Relaxed structures: Fm-3m ScN(100) on P-1 HfZrO4(001) [baddeleyite (001)]

5 cells of ScN(100) on 2 of HfZrO4(001), with [031] along [1-10]; the film is strained by +3.2% and +1.6% in the plane and −0.8% along its normal. The learned potential PET-MAD placed the film on the substrate, for up to three pairs of terminations. DFT then relaxed up to 6 Å on each side of the interface, with the rest of the substrate held and the rest of the film rigid, and the same atoms of each slab alone.

The interface (16 Hf, 50 N, 64 O, 50 Sc and 16 Zr atoms), relaxed in r2SCAN+rVV10:
196
Lattice="-5.1058 5.1936 0 -5.1307 -5.1936 0 0 0 56" pbc="T T F"
O -7.01 -1.061 6.992
O -1.892 -1.061 6.992
O -4.662 -3.581 7.312
O -4.649 1.612 7.312
Hf -3.125 -2.327 7.916
Hf -3.113 2.866 7.916
Zr -5.858 0.219 8.12
Zr -0.74 0.219 8.12
O -4.362 -1.016 8.656
O -4.349 4.178 8.656
O -7.433 1.336 9.052
O -2.315 1.336 9.052
O -7.093 -1.351 9.574
O -1.974 -1.351 9.574
O -5.138 -4.221 10.091
O -5.126 0.973 10.091
Zr -8.574 -0.189 10.485
Zr -3.456 -0.189 10.485
Hf -6.318 -2.779 10.868
Hf -6.305 2.415 10.868
O -4.654 -1.647 11.232
O -4.642 3.546 11.232
O -7.881 1.329 11.818
O -2.763 1.329 11.818
O -7.433 -1.22 12.135
O -2.314 -1.22 12.135
O -5.581 -3.424 12.806
O -5.569 1.769 12.806
Hf -3.854 -2.354 13.083
Hf -3.841 2.839 13.083
Zr -6.75 0.25 13.511
Zr -1.632 0.25 13.511
O -5.022 -0.838 13.787
O -5.01 4.355 13.787
O -8.329 1.379 14.499
O -3.211 1.379 14.499
O -7.831 -1.323 14.715
O -2.713 -1.323 14.715
O -6.02 0.894 15.427
O -0.902 0.894 15.427
Zr -9.411 -0.194 15.702
Zr -4.292 -0.194 15.702
Hf -7.201 -2.783 16.13
Hf -7.189 2.41 16.13
O -5.474 -1.713 16.407
O -5.461 3.48 16.407
O -8.753 1.296 17.111
O -3.635 1.296 17.111
O -8.27 -1.251 17.327
O -3.152 -1.251 17.327
O -6.444 -3.435 18.03
O -6.431 1.758 18.03
Hf -4.716 -2.366 18.307
Hf -4.704 2.828 18.307
Zr -7.612 0.239 18.735
Zr -2.494 0.239 18.735
O -5.885 -0.85 19.01
O -5.872 4.344 19.01
O -4.086 -3.826 19.723
O -4.074 1.368 19.723
O -8.694 -1.334 19.939
O -3.575 -1.334 19.939
O -6.883 0.883 20.651
O -1.764 0.883 20.651
Zr -5.155 -0.206 20.926
Zr -5.142 4.988 20.926
Hf -2.945 -2.794 21.354
Hf -2.933 2.399 21.354
O -6.336 -1.725 21.631
O -6.324 3.469 21.631
O -4.499 -3.913 22.279
O -4.508 1.309 22.32
O -4.035 -1.243 22.545
O -3.989 3.935 22.533
O -2.146 1.729 23.247
O -7.321 1.709 23.32
Hf -5.51 -2.415 23.537
Hf -5.624 2.871 23.546
Zr -8.417 0.059 23.923
Zr -3.476 0.278 24.006
O -1.706 -0.8 24.273
O -6.823 -1.07 24.588
O -4.731 -3.946 24.781
O -5.096 1.373 24.836
O -4.509 3.884 25.134
O -4.318 -1.458 25.156
O -2.698 0.989 25.849
Zr -0.9 0.192 25.957
Zr -6.295 -1.085 26.639
Hf -4.556 2.145 26.644
Hf -3.271 -2.472 26.745
O -7.507 0.939 26.804
O -6.389 3.574 26.934
O -5.356 -2.986 27.043
O -8.113 -1.968 27.158
O -4.749 0.114 27.168
N -3.256 -2.216 28.866
N -5.11 2.076 29.025
Sc -5.343 -3.309 29.11
N -6.331 -1.063 29.1
Sc -1.121 -1.129 29.093
Sc -4.196 -0.031 29.097
Sc -7.364 0.876 29.055
N -9.406 -0.06 29.192
N -2.142 0.863 29.182
Sc -3.162 3.091 29.182
N -5.262 -3.176 31.317
Sc -3.22 -2.183 31.307
N -1.187 -1.177 31.301
Sc -6.255 -1.123 31.294
Sc -9.351 -0.081 31.325
N -4.237 -0.098 31.302
Sc -2.194 0.933 31.319
N -7.31 0.984 31.26
Sc -5.256 2.007 31.28
N -3.195 3.034 31.351
Sc -5.267 -3.206 33.523
N -3.217 -2.17 33.503
N -6.287 -1.107 33.525
Sc -1.171 -1.132 33.52
N -9.358 -0.081 33.529
Sc -4.242 -0.082 33.521
Sc -7.294 0.95 33.521
N -2.179 0.941 33.532
N -5.254 1.983 33.515
Sc -3.201 3.031 33.521
N -5.266 -3.203 35.734
Sc -3.217 -2.165 35.734
Sc -6.285 -1.126 35.734
N -1.167 -1.126 35.734
Sc -9.354 -0.087 35.734
N -4.235 -0.087 35.734
N -7.304 0.952 35.734
Sc -2.186 0.951 35.734
Sc -5.254 1.99 35.734
N -3.204 3.029 35.734
Sc -5.266 -3.203 37.968
N -3.217 -2.165 37.968
N -6.285 -1.126 37.968
Sc -1.167 -1.126 37.968
N -9.354 -0.087 37.968
Sc -4.235 -0.087 37.968
Sc -7.304 0.952 37.968
N -2.186 0.951 37.968
N -5.254 1.99 37.968
Sc -3.204 3.029 37.968
N -5.266 -3.203 40.201
Sc -3.217 -2.165 40.201
Sc -6.285 -1.126 40.201
N -1.167 -1.126 40.201
Sc -9.354 -0.087 40.201
N -4.235 -0.087 40.201
N -7.304 0.952 40.201
Sc -2.186 0.951 40.201
Sc -5.254 1.99 40.201
N -3.204 3.029 40.201
Sc -5.266 -3.203 42.435
N -3.217 -2.165 42.435
N -6.285 -1.126 42.435
Sc -1.167 -1.126 42.435
N -9.354 -0.087 42.435
Sc -4.235 -0.087 42.435
Sc -7.304 0.952 42.435
N -2.186 0.951 42.435
N -5.254 1.99 42.435
Sc -3.204 3.029 42.435
N -5.266 -3.203 44.669
Sc -3.217 -2.165 44.669
Sc -6.285 -1.126 44.669
N -1.167 -1.126 44.669
Sc -9.354 -0.087 44.669
N -4.235 -0.087 44.669
N -7.304 0.952 44.669
Sc -2.186 0.951 44.669
Sc -5.254 1.99 44.669
N -3.204 3.029 44.669
Sc -5.264 -3.202 46.871
N -3.219 -2.165 46.886
N -6.288 -1.126 46.886
Sc -1.164 -1.125 46.871
N -9.356 -0.088 46.886
Sc -4.233 -0.086 46.871
Sc -7.301 0.953 46.871
N -2.188 0.951 46.886
N -5.256 1.99 46.886
Sc -3.201 3.03 46.871
N -5.267 -3.204 49.043
Sc -3.217 -2.164 49.013
Sc -6.285 -1.125 49.013
N -1.168 -1.127 49.043
Sc -9.354 -0.087 49.013
N -4.236 -0.088 49.043
N -7.305 0.951 49.043
Sc -2.186 0.952 49.013
Sc -5.254 1.991 49.013
N -3.205 3.028 49.043

The strained slab of Fm-3m ScN(100) alone (50 N and 50 Sc atoms), relaxed in r2SCAN+rVV10:
100
Lattice="-5.1058 5.1936 0 -5.1307 -5.1936 0 0 0 33.6" pbc="T T F"
N -3.214 -2.164 6.843
N -6.283 -1.126 6.843
N -9.351 -0.087 6.843
N -2.183 0.952 6.843
N -5.252 1.991 6.843
Sc -5.264 -3.203 6.854
Sc -1.164 -1.126 6.854
Sc -4.232 -0.087 6.854
Sc -7.301 0.951 6.854
Sc -3.201 3.029 6.854
N -5.264 -3.203 8.993
Sc -3.214 -2.165 9
Sc -6.282 -1.126 9
N -1.164 -1.126 8.993
Sc -9.351 -0.087 9
N -4.233 -0.087 8.993
N -7.301 0.952 8.993
Sc -2.183 0.951 9
Sc -5.251 1.99 9
N -3.202 3.029 8.993
Sc -5.264 -3.203 11.221
N -3.214 -2.164 11.222
N -6.283 -1.126 11.222
Sc -1.164 -1.126 11.221
N -9.351 -0.087 11.222
Sc -4.232 -0.087 11.221
Sc -7.301 0.952 11.221
N -2.183 0.952 11.222
N -5.251 1.99 11.222
Sc -3.201 3.029 11.221
N -5.264 -3.203 13.431
Sc -3.214 -2.165 13.431
Sc -6.282 -1.126 13.431
N -1.164 -1.126 13.431
Sc -9.351 -0.087 13.431
N -4.232 -0.087 13.431
N -7.301 0.952 13.431
Sc -2.183 0.952 13.431
Sc -5.251 1.99 13.431
N -3.201 3.029 13.431
Sc -5.264 -3.203 15.665
N -3.214 -2.165 15.665
N -6.282 -1.126 15.665
Sc -1.164 -1.126 15.665
N -9.351 -0.087 15.665
Sc -4.232 -0.087 15.665
Sc -7.301 0.952 15.665
N -2.183 0.952 15.665
N -5.251 1.99 15.665
Sc -3.201 3.029 15.665
N -5.264 -3.203 17.898
Sc -3.214 -2.165 17.898
Sc -6.282 -1.126 17.898
N -1.164 -1.126 17.898
Sc -9.351 -0.087 17.898
N -4.232 -0.087 17.898
N -7.301 0.952 17.898
Sc -2.183 0.952 17.898
Sc -5.251 1.99 17.898
N -3.201 3.029 17.898
Sc -5.264 -3.203 20.132
N -3.214 -2.165 20.132
N -6.282 -1.126 20.132
Sc -1.164 -1.126 20.132
N -9.351 -0.087 20.132
Sc -4.232 -0.087 20.132
Sc -7.301 0.952 20.132
N -2.183 0.952 20.132
N -5.251 1.99 20.132
Sc -3.201 3.029 20.132
N -5.264 -3.203 22.366
Sc -3.214 -2.165 22.366
Sc -6.282 -1.126 22.366
N -1.164 -1.126 22.366
Sc -9.351 -0.087 22.366
N -4.232 -0.087 22.366
N -7.301 0.952 22.366
Sc -2.183 0.952 22.366
Sc -5.251 1.99 22.366
N -3.201 3.029 22.366
Sc -5.261 -3.202 24.568
N -3.216 -2.165 24.583
N -6.285 -1.126 24.583
Sc -1.161 -1.124 24.568
N -9.353 -0.087 24.583
Sc -4.23 -0.086 24.568
Sc -7.298 0.953 24.568
N -2.185 0.951 24.583
N -5.254 1.99 24.583
Sc -3.199 3.03 24.568
N -5.265 -3.204 26.74
Sc -3.214 -2.164 26.71
Sc -6.282 -1.125 26.71
N -1.165 -1.127 26.74
Sc -9.351 -0.086 26.71
N -4.234 -0.088 26.74
N -7.302 0.951 26.74
Sc -2.183 0.952 26.71
Sc -5.251 1.991 26.71
N -3.202 3.028 26.74

The interface (16 Hf, 50 N, 64 O, 50 Sc and 16 Zr atoms), relaxed in r2SCAN+rVV10:
196
Lattice="-5.1058 5.1936 0 -5.1307 -5.1936 0 0 0 56" pbc="T T F"
O -7.438 -1.474 6.94
O -2.32 -1.474 6.94
O -5.143 -4.119 7.283
O -5.13 1.075 7.283
Zr -8.68 -0.184 7.836
Zr -3.561 -0.184 7.836
Hf -6.309 -2.714 8.117
Hf -6.297 2.479 8.117
O -4.774 -1.516 8.599
O -4.761 3.677 8.599
O -7.875 1.356 9.006
O -2.757 1.356 9.006
O -7.499 -1.195 9.51
O -2.381 -1.195 9.51
O -5.559 -3.468 10.046
O -5.547 1.725 10.046
Hf -3.865 -2.338 10.421
Hf -3.852 2.856 10.421
Zr -6.73 0.26 10.803
Zr -1.612 0.26 10.803
O -5.064 -0.885 11.167
O -5.051 4.308 11.167
O -8.319 1.36 11.762
O -3.2 1.36 11.762
O -7.856 -1.332 12.072
O -2.737 -1.332 12.072
O -6.02 0.894 12.758
O -0.902 0.894 12.758
Zr -9.411 -0.194 13.033
Zr -4.292 -0.194 13.033
Hf -7.201 -2.783 13.461
Hf -7.189 2.41 13.461
O -5.474 -1.713 13.738
O -5.461 3.48 13.738
O -8.753 1.296 14.442
O -3.635 1.296 14.442
O -8.27 -1.251 14.658
O -3.152 -1.251 14.658
O -6.444 -3.435 15.361
O -6.431 1.758 15.361
Hf -4.716 -2.366 15.638
Hf -4.704 2.828 15.638
Zr -7.612 0.239 16.066
Zr -2.494 0.239 16.066
O -5.885 -0.85 16.341
O -5.872 4.344 16.341
O -4.086 -3.826 17.054
O -4.074 1.368 17.054
O -8.694 -1.334 17.27
O -3.575 -1.334 17.27
O -6.883 0.883 17.982
O -1.764 0.883 17.982
Zr -5.155 -0.206 18.257
Zr -5.142 4.988 18.257
Hf -2.945 -2.794 18.685
Hf -2.933 2.399 18.685
O -6.336 -1.725 18.962
O -6.324 3.469 18.962
O -4.51 -3.909 19.666
O -4.497 1.284 19.666
O -4.014 -1.262 19.882
O -4.002 3.932 19.882
O -7.294 1.747 20.585
O -2.175 1.747 20.585
Hf -5.579 -2.377 20.862
Hf -5.566 2.817 20.862
Zr -8.475 0.228 21.29
Zr -3.357 0.228 21.29
O -6.747 -0.861 21.565
O -1.629 -0.861 21.565
O -4.923 1.346 22.248
O -4.942 -3.841 22.258
O -4.455 -1.337 22.495
O -4.458 3.852 22.532
O -2.561 0.902 23.128
O -7.691 0.971 23.221
Zr -6.019 -0.191 23.514
Zr -0.907 -0.271 23.594
Hf -3.862 -2.781 23.83
Hf -3.848 2.345 23.881
O -7.266 -1.666 24.217
O -2.36 -1.514 24.525
O -5.074 -4.077 24.849
O -5.359 1.264 24.782
O -4.89 -1.393 25.151
O -4.822 3.706 25.199
O -2.69 1.299 25.612
Hf -6.651 -2.335 26.066
Zr -3.247 -0.517 26.284
Hf -5.767 2.236 26.656
Zr -9.468 0.209 26.791
O -7.609 1.475 26.817
O -8.131 -1.415 27.049
O -1.298 -0.836 27.035
O -4.701 0.51 27.143
O -5.279 -3.135 27.202
N -5.531 2.383 28.926
N -9.472 0.243 28.98
Sc -8.392 -1.803 29.124
Sc -1.435 -0.694 29.141
Sc -7.482 1.321 29.125
Sc -5.443 -2.722 29.19
N -3.417 -1.646 29.156
Sc -4.455 0.313 29.188
N -2.375 1.369 29.232
N -6.444 -0.758 29.293
Sc -3.399 -1.766 31.349
N -1.321 -0.729 31.34
Sc -9.542 0.3 31.342
N -7.497 1.373 31.306
Sc -5.431 2.414 31.348
N -3.42 3.435 31.346
N -5.41 -2.825 31.376
Sc -6.466 -0.699 31.379
N -4.438 0.359 31.391
Sc -2.373 1.361 31.356
Sc -5.448 -2.804 33.567
N -3.389 -1.752 33.567
N -6.477 -0.719 33.587
Sc -1.352 -0.722 33.569
N -9.526 0.317 33.554
Sc -4.415 0.325 33.569
Sc -7.488 1.363 33.571
N -2.363 1.36 33.582
N -5.45 2.401 33.553
Sc -3.382 3.44 33.569
N -5.448 -2.796 35.779
Sc -3.398 -1.758 35.779
Sc -6.467 -0.719 35.779
N -1.348 -0.719 35.779
Sc -9.535 0.32 35.779
N -4.417 0.32 35.779
N -7.485 1.359 35.779
Sc -2.367 1.359 35.779
Sc -5.436 2.397 35.779
N -3.386 3.436 35.779
Sc -5.448 -2.796 38.013
N -3.398 -1.758 38.013
N -6.467 -0.719 38.013
Sc -1.348 -0.719 38.013
N -9.535 0.32 38.013
Sc -4.417 0.32 38.013
Sc -7.485 1.359 38.013
N -2.367 1.359 38.013
N -5.436 2.397 38.013
Sc -3.386 3.436 38.013
N -5.448 -2.796 40.246
Sc -3.398 -1.758 40.246
Sc -6.467 -0.719 40.246
N -1.348 -0.719 40.246
Sc -9.535 0.32 40.246
N -4.417 0.32 40.246
N -7.485 1.359 40.246
Sc -2.367 1.359 40.246
Sc -5.436 2.397 40.246
N -3.386 3.436 40.246
Sc -5.448 -2.796 42.48
N -3.398 -1.758 42.48
N -6.467 -0.719 42.48
Sc -1.348 -0.719 42.48
N -9.535 0.32 42.48
Sc -4.417 0.32 42.48
Sc -7.485 1.359 42.48
N -2.367 1.359 42.48
N -5.436 2.397 42.48
Sc -3.386 3.436 42.48
N -5.448 -2.796 44.714
Sc -3.398 -1.758 44.714
Sc -6.467 -0.719 44.714
N -1.348 -0.719 44.714
Sc -9.535 0.32 44.714
N -4.417 0.32 44.714
N -7.485 1.359 44.714
Sc -2.367 1.359 44.714
Sc -5.436 2.397 44.714
N -3.386 3.436 44.714
Sc -5.445 -2.795 46.916
N -3.401 -1.758 46.931
N -6.469 -0.719 46.931
Sc -1.346 -0.717 46.916
N -9.538 0.32 46.931
Sc -4.414 0.321 46.916
Sc -7.483 1.36 46.916
N -2.37 1.358 46.931
N -5.438 2.397 46.931
Sc -3.383 3.437 46.916
N -5.449 -2.797 49.088
Sc -3.398 -1.757 49.058
Sc -6.467 -0.718 49.058
N -1.349 -0.719 49.088
Sc -9.535 0.32 49.058
N -4.418 0.319 49.088
N -7.486 1.358 49.088
Sc -2.367 1.359 49.058
Sc -5.435 2.398 49.058
N -3.387 3.435 49.088
